Relaxed structures from a DFT study of Ir(Me-amd)(CO)2 adsorbed on Ir(111)

They can include metastable forms and reference structures, such as a clean host or a free molecule. Learned potentials proposed many of the starting structures, and made any amorphous part.

A slab (C6H9Ir151N2O2), relaxed in rev-vdW-DF2 with the first 100 atoms held:
170
Lattice="13.643 0 0 -6.8215 11.8152 0 0 0 30" pbc="T T F"
Ir 1.364 0.788 6
Ir 4.093 0.788 6
Ir 6.821 0.788 6
Ir 9.55 0.788 6
Ir 12.279 0.788 6
Ir 0 3.151 6
Ir 2.729 3.151 6
Ir 5.457 3.151 6
Ir 8.186 3.151 6
Ir 10.914 3.151 6
Ir -1.364 5.514 6
Ir 1.364 5.514 6
Ir 4.093 5.514 6
Ir 6.822 5.514 6
Ir 9.55 5.514 6
Ir -2.729 7.877 6
Ir 0 7.877 6
Ir 2.729 7.877 6
Ir 5.457 7.877 6
Ir 8.186 7.877 6
Ir -4.093 10.24 6
Ir -1.364 10.24 6
Ir 1.364 10.24 6
Ir 4.093 10.24 6
Ir 6.822 10.24 6
Ir 0 0 8.228
Ir 2.729 0 8.228
Ir 5.457 0 8.228
Ir 8.186 0 8.228
Ir 10.914 0 8.228
Ir -1.364 2.363 8.228
Ir 1.364 2.363 8.228
Ir 4.093 2.363 8.228
Ir 6.822 2.363 8.228
Ir 9.55 2.363 8.228
Ir -2.729 4.726 8.228
Ir 0 4.726 8.228
Ir 2.729 4.726 8.228
Ir 5.457 4.726 8.228
Ir 8.186 4.726 8.228
Ir -4.093 7.089 8.228
Ir -1.364 7.089 8.228
Ir 1.364 7.089 8.228
Ir 4.093 7.089 8.228
Ir 6.821 7.089 8.228
Ir -5.457 9.452 8.228
Ir -2.729 9.452 8.228
Ir 0 9.452 8.228
Ir 2.729 9.452 8.228
Ir 5.457 9.452 8.228
Ir 0 1.575 10.456
Ir 2.729 1.575 10.456
Ir 5.457 1.575 10.456
Ir 8.186 1.575 10.456
Ir 10.914 1.575 10.456
Ir -1.364 3.938 10.456
Ir 1.364 3.938 10.456
Ir 4.093 3.938 10.456
Ir 6.822 3.938 10.456
Ir 9.55 3.938 10.456
Ir -2.729 6.301 10.456
Ir 0 6.301 10.456
Ir 2.729 6.301 10.456
Ir 5.457 6.301 10.456
Ir 8.186 6.301 10.456
Ir -4.093 8.665 10.456
Ir -1.364 8.665 10.456
Ir 1.364 8.665 10.456
Ir 4.093 8.665 10.456
Ir 6.821 8.665 10.456
Ir -5.457 11.027 10.456
Ir -2.729 11.027 10.456
Ir 0 11.027 10.456
Ir 2.729 11.027 10.456
Ir 5.457 11.027 10.456
Ir 1.364 0.788 12.684
Ir 4.093 0.788 12.684
Ir 6.821 0.788 12.684
Ir 9.55 0.788 12.684
Ir 12.279 0.788 12.684
Ir 0 3.151 12.684
Ir 2.729 3.151 12.684
Ir 5.457 3.151 12.684
Ir 8.186 3.151 12.684
Ir 10.914 3.151 12.684
Ir -1.364 5.514 12.684
Ir 1.364 5.514 12.684
Ir 4.093 5.514 12.684
Ir 6.822 5.514 12.684
Ir 9.55 5.514 12.684
Ir -2.729 7.877 12.684
Ir 0 7.877 12.684
Ir 2.729 7.877 12.684
Ir 5.457 7.877 12.684
Ir 8.186 7.877 12.684
Ir -4.093 10.24 12.684
Ir -1.364 10.24 12.684
Ir 1.364 10.24 12.684
Ir 4.093 10.24 12.684
Ir 6.822 10.24 12.684
Ir -1.358 2.359 14.898
Ir 1.384 2.352 14.919
Ir 4.105 2.352 14.933
Ir 6.814 2.351 14.919
Ir 9.552 2.361 14.898
Ir -2.723 4.723 14.892
Ir 0.007 4.723 14.898
Ir 2.732 4.723 14.898
Ir 5.46 4.723 14.897
Ir 8.19 4.723 14.896
Ir -4.088 7.087 14.896
Ir -1.362 7.089 14.898
Ir 1.364 7.092 14.904
Ir 4.093 7.089 14.901
Ir 6.823 7.088 14.898
Ir -5.453 9.451 14.897
Ir -2.722 9.466 14.919
Ir 0 9.466 14.909
Ir 2.725 9.454 14.902
Ir 5.457 9.452 14.901
Ir -6.817 11.814 14.898
Ir -4.078 11.811 14.933
Ir -1.362 11.814 14.912
Ir 1.352 11.808 14.91
Ir 4.09 11.814 14.904
Ir -0.005 1.574 17.084
Ir 2.703 1.59 17.116
Ir 8.23 1.584 17.067
Ir 10.926 1.579 17.085
Ir -1.364 3.938 17.082
Ir 1.363 3.944 17.084
Ir 9.559 3.942 17.082
Ir 4.091 3.968 17.08
Ir 6.836 3.971 17.076
Ir -2.728 6.292 17.082
Ir 0.003 6.29 17.085
Ir 2.727 6.309 17.09
Ir 5.458 6.307 17.086
Ir 8.188 6.301 17.086
Ir -4.114 8.636 17.076
Ir -1.351 8.623 17.068
Ir 1.37 8.668 17.087
Ir 4.093 8.664 17.084
Ir 6.817 8.662 17.086
Ir -5.485 11.014 17.08
Ir 2.729 11.02 17.087
Ir 5.449 11.025 17.09
Ir 5.507 1.613 17.166
Ir -2.738 10.969 17.162
Ir -0.016 11.034 17.242
N 5.742 1.153 19.206
N -2.236 11.015 19.202
C -0.813 11.493 19.178
H 7.699 1.873 19.623
H -1.928 8.957 19.644
Ir 3.705 1.043 19.668
H 6.371 3.038 19.874
H -3.589 9.565 19.879
C 6.66 1.985 19.992
C -2.527 9.817 20
H 0.17 9.882 20.214
H 1.072 11.401 20.215
C 2.023 0.501 20.291
C 3.373 2.782 20.285
C 0.065 10.971 20.295
O 1.042 0.138 20.78
O 3.222 3.817 20.773
H 6.617 1.709 21.057
H -2.312 10 21.065
H -0.353 11.219 21.288

A slab (C6H9Ir151N2O2), relaxed in rev-vdW-DF2 with the first 100 atoms held:
170
Lattice="13.643 0 0 -6.8215 11.8152 0 0 0 30" pbc="T T F"
Ir 1.364 0.788 6
Ir 4.093 0.788 6
Ir 6.821 0.788 6
Ir 9.55 0.788 6
Ir 12.279 0.788 6
Ir 0 3.151 6
Ir 2.729 3.151 6
Ir 5.457 3.151 6
Ir 8.186 3.151 6
Ir 10.914 3.151 6
Ir -1.364 5.514 6
Ir 1.364 5.514 6
Ir 4.093 5.514 6
Ir 6.822 5.514 6
Ir 9.55 5.514 6
Ir -2.729 7.877 6
Ir 0 7.877 6
Ir 2.729 7.877 6
Ir 5.457 7.877 6
Ir 8.186 7.877 6
Ir -4.093 10.24 6
Ir -1.364 10.24 6
Ir 1.364 10.24 6
Ir 4.093 10.24 6
Ir 6.822 10.24 6
Ir 0 0 8.228
Ir 2.729 0 8.228
Ir 5.457 0 8.228
Ir 8.186 0 8.228
Ir 10.914 0 8.228
Ir -1.364 2.363 8.228
Ir 1.364 2.363 8.228
Ir 4.093 2.363 8.228
Ir 6.822 2.363 8.228
Ir 9.55 2.363 8.228
Ir -2.729 4.726 8.228
Ir 0 4.726 8.228
Ir 2.729 4.726 8.228
Ir 5.457 4.726 8.228
Ir 8.186 4.726 8.228
Ir -4.093 7.089 8.228
Ir -1.364 7.089 8.228
Ir 1.364 7.089 8.228
Ir 4.093 7.089 8.228
Ir 6.821 7.089 8.228
Ir -5.457 9.452 8.228
Ir -2.729 9.452 8.228
Ir 0 9.452 8.228
Ir 2.729 9.452 8.228
Ir 5.457 9.452 8.228
Ir 0 1.575 10.456
Ir 2.729 1.575 10.456
Ir 5.457 1.575 10.456
Ir 8.186 1.575 10.456
Ir 10.914 1.575 10.456
Ir -1.364 3.938 10.456
Ir 1.364 3.938 10.456
Ir 4.093 3.938 10.456
Ir 6.822 3.938 10.456
Ir 9.55 3.938 10.456
Ir -2.729 6.301 10.456
Ir 0 6.301 10.456
Ir 2.729 6.301 10.456
Ir 5.457 6.301 10.456
Ir 8.186 6.301 10.456
Ir -4.093 8.665 10.456
Ir -1.364 8.665 10.456
Ir 1.364 8.665 10.456
Ir 4.093 8.665 10.456
Ir 6.821 8.665 10.456
Ir -5.457 11.027 10.456
Ir -2.729 11.027 10.456
Ir 0 11.027 10.456
Ir 2.729 11.027 10.456
Ir 5.457 11.027 10.456
Ir 1.364 0.788 12.684
Ir 4.093 0.788 12.684
Ir 6.821 0.788 12.684
Ir 9.55 0.788 12.684
Ir 12.279 0.788 12.684
Ir 0 3.151 12.684
Ir 2.729 3.151 12.684
Ir 5.457 3.151 12.684
Ir 8.186 3.151 12.684
Ir 10.914 3.151 12.684
Ir -1.364 5.514 12.684
Ir 1.364 5.514 12.684
Ir 4.093 5.514 12.684
Ir 6.822 5.514 12.684
Ir 9.55 5.514 12.684
Ir -2.729 7.877 12.684
Ir 0 7.877 12.684
Ir 2.729 7.877 12.684
Ir 5.457 7.877 12.684
Ir 8.186 7.877 12.684
Ir -4.093 10.24 12.684
Ir -1.364 10.24 12.684
Ir 1.364 10.24 12.684
Ir 4.093 10.24 12.684
Ir 6.822 10.24 12.684
Ir -1.362 2.364 14.902
Ir 1.367 2.36 14.896
Ir 4.098 2.359 14.9
Ir 6.826 2.36 14.898
Ir 9.558 2.364 14.902
Ir -0.003 4.728 14.904
Ir 2.731 4.724 14.897
Ir 5.463 4.724 14.9
Ir 8.197 4.723 14.897
Ir -2.725 4.751 14.94
Ir -4.077 7.089 14.909
Ir -1.37 7.092 14.918
Ir 1.361 7.091 14.904
Ir 4.097 7.088 14.896
Ir 6.831 7.085 14.902
Ir -5.444 9.444 14.92
Ir -2.72 9.438 14.91
Ir -0.02 9.437 14.94
Ir 2.729 9.45 14.902
Ir 5.465 9.449 14.896
Ir -6.815 11.81 14.896
Ir -4.085 11.809 14.902
Ir -1.357 11.807 14.897
Ir 1.368 11.808 14.902
Ir 4.099 11.812 14.896
Ir 0.009 1.567 17.086
Ir 2.73 1.579 17.086
Ir 5.463 1.58 17.086
Ir 8.189 1.574 17.088
Ir 10.921 1.561 17.084
Ir -1.341 3.906 17.08
Ir 1.374 3.929 17.082
Ir 4.097 3.936 17.082
Ir 6.821 3.931 17.086
Ir 9.536 3.909 17.086
Ir 0.045 6.275 17.078
Ir 2.742 6.298 17.083
Ir 5.454 6.299 17.086
Ir 8.155 6.272 17.077
Ir -4.124 8.682 17.082
Ir 1.404 8.66 17.08
Ir 4.105 8.661 17.086
Ir 6.823 8.664 17.08
Ir -5.455 11.027 17.08
Ir 2.744 11.029 17.084
Ir 5.462 11.025 17.085
Ir -2.72 11.069 17.077
Ir 0.019 11.056 17.085
Ir -2.729 6.23 17.319
Ir -1.304 8.702 17.32
C -2.594 6.058 19.259
Ir -3.067 8.071 19.324
C -1.087 8.685 19.256
H 7.621 6.277 19.886
H -2.804 11.479 19.959
O -2.399 5.352 20.19
O -0.388 8.877 20.193
N 8.933 7.779 20.51
N -3.647 9.645 20.488
C 8.089 6.652 20.814
C -3.075 10.913 20.866
C -4.657 8.989 21.073
H 8.676 5.831 21.255
H -3.802 11.511 21.437
H 7.289 6.933 21.514
H -2.163 10.782 21.474
H -5.939 10.514 21.824
C 8.098 9.536 22.135
H 7.253 8.868 22.333
H -4.985 9.681 23.072

A slab (C6H9Ir151N2O2), relaxed in rev-vdW-DF2 with the first 100 atoms held:
170
Lattice="13.643 0 0 -6.8215 11.8152 0 0 0 30" pbc="T T F"
Ir 1.364 0.788 6
Ir 4.093 0.788 6
Ir 6.821 0.788 6
Ir 9.55 0.788 6
Ir 12.279 0.788 6
Ir 0 3.151 6
Ir 2.729 3.151 6
Ir 5.457 3.151 6
Ir 8.186 3.151 6
Ir 10.914 3.151 6
Ir -1.364 5.514 6
Ir 1.364 5.514 6
Ir 4.093 5.514 6
Ir 6.822 5.514 6
Ir 9.55 5.514 6
Ir -2.729 7.877 6
Ir 0 7.877 6
Ir 2.729 7.877 6
Ir 5.457 7.877 6
Ir 8.186 7.877 6
Ir -4.093 10.24 6
Ir -1.364 10.24 6
Ir 1.364 10.24 6
Ir 4.093 10.24 6
Ir 6.822 10.24 6
Ir 0 0 8.228
Ir 2.729 0 8.228
Ir 5.457 0 8.228
Ir 8.186 0 8.228
Ir 10.914 0 8.228
Ir -1.364 2.363 8.228
Ir 1.364 2.363 8.228
Ir 4.093 2.363 8.228
Ir 6.822 2.363 8.228
Ir 9.55 2.363 8.228
Ir -2.729 4.726 8.228
Ir 0 4.726 8.228
Ir 2.729 4.726 8.228
Ir 5.457 4.726 8.228
Ir 8.186 4.726 8.228
Ir -4.093 7.089 8.228
Ir -1.364 7.089 8.228
Ir 1.364 7.089 8.228
Ir 4.093 7.089 8.228
Ir 6.821 7.089 8.228
Ir -5.457 9.452 8.228
Ir -2.729 9.452 8.228
Ir 0 9.452 8.228
Ir 2.729 9.452 8.228
Ir 5.457 9.452 8.228
Ir 0 1.575 10.456
Ir 2.729 1.575 10.456
Ir 5.457 1.575 10.456
Ir 8.186 1.575 10.456
Ir 10.914 1.575 10.456
Ir -1.364 3.938 10.456
Ir 1.364 3.938 10.456
Ir 4.093 3.938 10.456
Ir 6.822 3.938 10.456
Ir 9.55 3.938 10.456
Ir -2.729 6.301 10.456
Ir 0 6.301 10.456
Ir 2.729 6.301 10.456
Ir 5.457 6.301 10.456
Ir 8.186 6.301 10.456
Ir -4.093 8.665 10.456
Ir -1.364 8.665 10.456
Ir 1.364 8.665 10.456
Ir 4.093 8.665 10.456
Ir 6.821 8.665 10.456
Ir -5.457 11.027 10.456
Ir -2.729 11.027 10.456
Ir 0 11.027 10.456
Ir 2.729 11.027 10.456
Ir 5.457 11.027 10.456
Ir 1.364 0.788 12.684
Ir 4.093 0.788 12.684
Ir 6.821 0.788 12.684
Ir 9.55 0.788 12.684
Ir 12.279 0.788 12.684
Ir 0 3.151 12.684
Ir 2.729 3.151 12.684
Ir 5.457 3.151 12.684
Ir 8.186 3.151 12.684
Ir 10.914 3.151 12.684
Ir -1.364 5.514 12.684
Ir 1.364 5.514 12.684
Ir 4.093 5.514 12.684
Ir 6.822 5.514 12.684
Ir 9.55 5.514 12.684
Ir -2.729 7.877 12.684
Ir 0 7.877 12.684
Ir 2.729 7.877 12.684
Ir 5.457 7.877 12.684
Ir 8.186 7.877 12.684
Ir -4.093 10.24 12.684
Ir -1.364 10.24 12.684
Ir 1.364 10.24 12.684
Ir 4.093 10.24 12.684
Ir 6.822 10.24 12.684
Ir -1.364 2.365 14.908
Ir 1.365 2.362 14.899
Ir 4.096 2.362 14.899
Ir 6.826 2.359 14.899
Ir 9.555 2.364 14.905
Ir -2.725 4.746 14.923
Ir -0.006 4.728 14.906
Ir 2.73 4.726 14.899
Ir 5.464 4.723 14.896
Ir 8.2 4.72 14.896
Ir -1.387 7.075 14.933
Ir 1.362 7.088 14.908
Ir 4.1 7.088 14.9
Ir 6.826 7.1 14.926
Ir 9.545 7.093 14.894
Ir -2.711 9.446 14.88
Ir 0.004 9.449 14.902
Ir 2.739 9.45 14.9
Ir 5.489 9.434 14.949
Ir 8.184 9.448 14.916
Ir -6.818 11.81 14.899
Ir -4.088 11.812 14.897
Ir -1.361 11.813 14.899
Ir 1.371 11.811 14.896
Ir 4.101 11.808 14.903
Ir 0 1.583 17.088
Ir 2.734 1.582 17.084
Ir 5.459 1.571 17.083
Ir 8.184 1.566 17.086
Ir 10.919 1.564 17.09
Ir -1.357 3.934 17.09
Ir 1.372 3.935 17.084
Ir 4.091 3.931 17.084
Ir 6.818 3.918 17.081
Ir 9.551 3.898 17.084
Ir 8.155 6.231 17.066
Ir 0.014 6.292 17.086
Ir 2.728 6.3 17.088
Ir 5.441 6.28 17.074
Ir -4.072 8.717 17.076
Ir -1.34 8.696 17.076
Ir 1.373 8.668 17.088
Ir 4.075 8.658 17.087
Ir -2.723 11.03 17.084
Ir 0.006 11.034 17.085
Ir 2.727 11.027 17.086
Ir 5.455 11.042 17.089
Ir -5.443 11.056 17.079
Ir 6.821 8.688 17.249
Ir -2.721 6.318 17.352
Ir 9.073 7.229 19.223
C -2.57 6.684 19.309
N 7.182 8.383 19.342
H 5.735 6.879 19.643
H 6.149 10.765 19.998
C 6.047 7.825 20.112
H 5.188 8.515 20.096
C 7.826 9.442 20.062
H -2.948 10.347 20.089
O -1.774 6.671 20.184
N -4.596 9.098 20.301
H -5.939 11.571 20.291
C 8.621 5.915 20.485
C 7.114 10.671 20.514
C -3.573 9.924 20.898
O 8.334 5.055 21.203
H 6.357 7.63 21.153
H -2.929 9.297 21.529
H -3.998 10.744 21.494
H 6.938 10.633 21.603

A slab (C6H9Ir151N2O2), relaxed in rev-vdW-DF2 with the first 100 atoms held:
170
Lattice="13.643 0 0 -6.8215 11.8152 0 0 0 30" pbc="T T F"
Ir 1.364 0.788 6
Ir 4.093 0.788 6
Ir 6.821 0.788 6
Ir 9.55 0.788 6
Ir 12.279 0.788 6
Ir 0 3.151 6
Ir 2.729 3.151 6
Ir 5.457 3.151 6
Ir 8.186 3.151 6
Ir 10.914 3.151 6
Ir -1.364 5.514 6
Ir 1.364 5.514 6
Ir 4.093 5.514 6
Ir 6.822 5.514 6
Ir 9.55 5.514 6
Ir -2.729 7.877 6
Ir 0 7.877 6
Ir 2.729 7.877 6
Ir 5.457 7.877 6
Ir 8.186 7.877 6
Ir -4.093 10.24 6
Ir -1.364 10.24 6
Ir 1.364 10.24 6
Ir 4.093 10.24 6
Ir 6.822 10.24 6
Ir 0 0 8.228
Ir 2.729 0 8.228
Ir 5.457 0 8.228
Ir 8.186 0 8.228
Ir 10.914 0 8.228
Ir -1.364 2.363 8.228
Ir 1.364 2.363 8.228
Ir 4.093 2.363 8.228
Ir 6.822 2.363 8.228
Ir 9.55 2.363 8.228
Ir -2.729 4.726 8.228
Ir 0 4.726 8.228
Ir 2.729 4.726 8.228
Ir 5.457 4.726 8.228
Ir 8.186 4.726 8.228
Ir -4.093 7.089 8.228
Ir -1.364 7.089 8.228
Ir 1.364 7.089 8.228
Ir 4.093 7.089 8.228
Ir 6.821 7.089 8.228
Ir -5.457 9.452 8.228
Ir -2.729 9.452 8.228
Ir 0 9.452 8.228
Ir 2.729 9.452 8.228
Ir 5.457 9.452 8.228
Ir 0 1.575 10.456
Ir 2.729 1.575 10.456
Ir 5.457 1.575 10.456
Ir 8.186 1.575 10.456
Ir 10.914 1.575 10.456
Ir -1.364 3.938 10.456
Ir 1.364 3.938 10.456
Ir 4.093 3.938 10.456
Ir 6.822 3.938 10.456
Ir 9.55 3.938 10.456
Ir -2.729 6.301 10.456
Ir 0 6.301 10.456
Ir 2.729 6.301 10.456
Ir 5.457 6.301 10.456
Ir 8.186 6.301 10.456
Ir -4.093 8.665 10.456
Ir -1.364 8.665 10.456
Ir 1.364 8.665 10.456
Ir 4.093 8.665 10.456
Ir 6.821 8.665 10.456
Ir -5.457 11.027 10.456
Ir -2.729 11.027 10.456
Ir 0 11.027 10.456
Ir 2.729 11.027 10.456
Ir 5.457 11.027 10.456
Ir 1.364 0.788 12.684
Ir 4.093 0.788 12.684
Ir 6.821 0.788 12.684
Ir 9.55 0.788 12.684
Ir 12.279 0.788 12.684
Ir 0 3.151 12.684
Ir 2.729 3.151 12.684
Ir 5.457 3.151 12.684
Ir 8.186 3.151 12.684
Ir 10.914 3.151 12.684
Ir -1.364 5.514 12.684
Ir 1.364 5.514 12.684
Ir 4.093 5.514 12.684
Ir 6.822 5.514 12.684
Ir 9.55 5.514 12.684
Ir -2.729 7.877 12.684
Ir 0 7.877 12.684
Ir 2.729 7.877 12.684
Ir 5.457 7.877 12.684
Ir 8.186 7.877 12.684
Ir -4.093 10.24 12.684
Ir -1.364 10.24 12.684
Ir 1.364 10.24 12.684
Ir 4.093 10.24 12.684
Ir 6.822 10.24 12.684
Ir -1.363 2.359 14.891
Ir 1.37 2.352 14.884
Ir 4.1 2.353 14.896
Ir 6.824 2.36 14.896
Ir 9.553 2.361 14.89
Ir -2.727 4.729 14.902
Ir 0 4.716 14.886
Ir 2.732 4.719 14.895
Ir 5.455 4.732 14.908
Ir 8.186 4.729 14.897
Ir -4.089 7.093 14.899
Ir -1.363 7.103 14.909
Ir 1.371 7.084 14.893
Ir 4.092 7.119 14.929
Ir 6.817 7.095 14.905
Ir -2.714 9.443 14.91
Ir 0.001 9.44 14.915
Ir 5.439 9.44 14.918
Ir 2.718 9.453 14.937
Ir 8.185 9.45 14.914
Ir -4.08 11.806 14.901
Ir -1.336 11.794 14.934
Ir 1.359 11.805 14.923
Ir 4.101 11.802 14.889
Ir 6.822 11.806 14.903
Ir -0.031 6.222 17.047
Ir 0.006 1.58 17.08
Ir 2.727 1.574 17.08
Ir 5.456 1.596 17.08
Ir 8.191 1.62 17.077
Ir 10.926 1.589 17.075
Ir -1.369 3.918 17.078
Ir 1.362 3.917 17.077
Ir 4.093 3.921 17.086
Ir 6.819 3.947 17.084
Ir 9.554 3.954 17.084
Ir 2.735 6.242 17.066
Ir -2.743 6.299 17.09
Ir 5.462 6.302 17.088
Ir 8.187 6.299 17.084
Ir -4.094 8.654 17.09
Ir 6.826 8.662 17.093
Ir -5.451 11.035 17.088
Ir -2.755 11.028 17.082
Ir 5.489 11.047 17.082
Ir 2.776 11.155 17.076
Ir 1.302 8.508 17.152
Ir 0 11.046 17.163
Ir -1.363 8.694 17.27
Ir 4.084 8.672 17.368
N 0.124 10.516 19.145
N 0.791 8.352 19.212
C -0.457 9.125 19.209
Ir 2.25 9.875 19.209
C 3.931 8.585 19.346
H 0.07 6.375 19.549
H 1.824 6.629 19.806
C 0.834 7.085 19.934
H 7.033 0.617 19.978
H -1.412 11.695 20.019
C -0.335 11.496 20.143
H -1.792 7.826 20.284
O 4.423 8.054 20.28
C -1.416 8.855 20.346
H -2.284 9.523 20.275
C 2.881 10.958 20.579
H 0.65 7.265 21.006
H -0.136 11.131 21.162
H -0.933 8.999 21.329
O 3.285 11.672 21.399
